Relaxed crystal structures

BiSiTe3 (P-31m), relaxed in HSE06+D3:
{"group": "P-31m", "cell": {"a": 7.167, "c": 6.97}, "sites": [["Bi", "2c", "1/3", "2/3", 0], ["Si", "2e", 0, 0, 0.1649], ["Te", "6k", 0.3292, 0, 0.2841]]}

BiSiSe3 (P-31m), relaxed in HSE06+D3:
{"group": "P-31m", "cell": {"a": 6.705, "c": 6.621}, "sites": [["Bi", "2c", "1/3", "2/3", 0], ["Si", "2e", 0, 0, 0.1721], ["Se", "6k", 0.322, 0, 0.2809]]}

BiGeSe3 (P-31m), relaxed in HSE06+D3:
{"group": "P-31m", "cell": {"a": 6.783, "c": 6.608}, "sites": [["Bi", "2c", "1/3", "2/3", 0], ["Ge", "2e", 0, 0, 0.1793], ["Se", "6k", 0.3322, 0, 0.2843]]}

GeSbSe3 (P-31m), relaxed in HSE06+D3:
{"group": "P-31m", "cell": {"a": 6.685, "c": 6.556}, "sites": [["Sb", "2c", "1/3", "2/3", 0], ["Ge", "2e", 0, 0, 0.18], ["Se", "6k", 0.3383, 0, 0.2819]]}
